Relaxed surfaces of OSe19Ba28In24 (Cm)

Miller indices refer to the conventional cell with roughly a = 9.5 Å, b = 9.5 Å, c = 53.7 Å, beta = 90.0°. A slab's termination, or an adsorbate's site, needn't be the most stable one. Unless it was free, the lattice is the bulk crystal's, which may come from another functional.

A (001) slab (28 Ba, 24 In, 1 O and 19 Se atoms), relaxed in r2SCAN+rVV10 with the first 56 atoms held:
72
Lattice="6.7491 0 0 0.0071 6.7491 0 0 0 65.9531" pbc="T T F"
In 0.029 3.349 12.32
In 3.407 6.723 12.32
Ba 3.404 3.348 13.723
Ba 0.033 6.723 13.731
In 0.03 3.348 15.142
In 3.408 6.722 15.142
In 1.722 1.668 16.83
In 5.082 1.669 16.811
In 1.724 5.03 16.812
In 5.086 5.028 16.83
In 3.403 3.35 18.523
In 0.031 6.725 18.473
Ba 0.027 3.351 19.915
Ba 3.405 6.725 19.915
In 0.029 6.727 21.283
In 3.402 3.351 21.358
In 1.686 1.631 22.993
In 5.116 1.635 22.995
In 1.687 5.068 22.997
In 5.124 5.065 22.993
In 0.038 3.347 24.856
In 3.409 6.714 24.856
Ba 3.414 3.338 25.595
Ba 0.02 6.736 25.987
Se 3.413 3.34 28.738
Ba 0.052 3.796 28.67
O 0.542 6.214 28.673
Ba 2.96 6.701 28.67
Ba 0.065 6.691 31.617
Se 0.076 3.291 31.821
Se 3.465 6.677 31.821
Ba 3.452 3.301 31.935
Se 0.085 6.671 34.985
Ba 0.079 3.299 35.105
Se 3.453 3.3 35.148
Ba 3.457 6.674 35.105
Ba 0.084 6.672 38.343
Se 0.079 3.297 38.368
Ba 3.454 3.298 38.406
Se 3.459 6.673 38.368
Se 0.084 6.672 41.632
Ba 0.08 3.298 41.657
Se 3.454 3.298 41.669
Ba 3.458 6.673 41.657
Se 0.08 3.298 44.938
Ba 3.455 3.298 44.943
Ba 0.084 6.672 44.929
Se 3.458 6.673 44.938
Ba 0.08 3.298 48.214
Se 3.455 3.298 48.229
Se 0.084 6.673 48.221
Ba 3.458 6.672 48.214
Se 0.08 3.298 51.507
Ba 3.455 3.298 51.496
Ba 0.084 6.673 51.493
Se 3.458 6.672 51.507
Ba 0.03 3.348 7.901
Ba 3.408 6.723 7.901
In 3.404 3.348 8.774
In 0.033 6.723 8.772
In 1.714 1.661 10.652
In 5.091 1.66 10.654
In 1.718 5.036 10.654
In 5.094 5.037 10.652
Ba 0.08 3.298 54.798
Se 3.454 3.298 54.793
Se 0.083 6.673 54.791
Ba 3.458 6.673 54.798
Se 0.08 3.298 58.043
Ba 3.454 3.298 58.007
Ba 0.083 6.673 58.006
Se 3.458 6.672 58.043
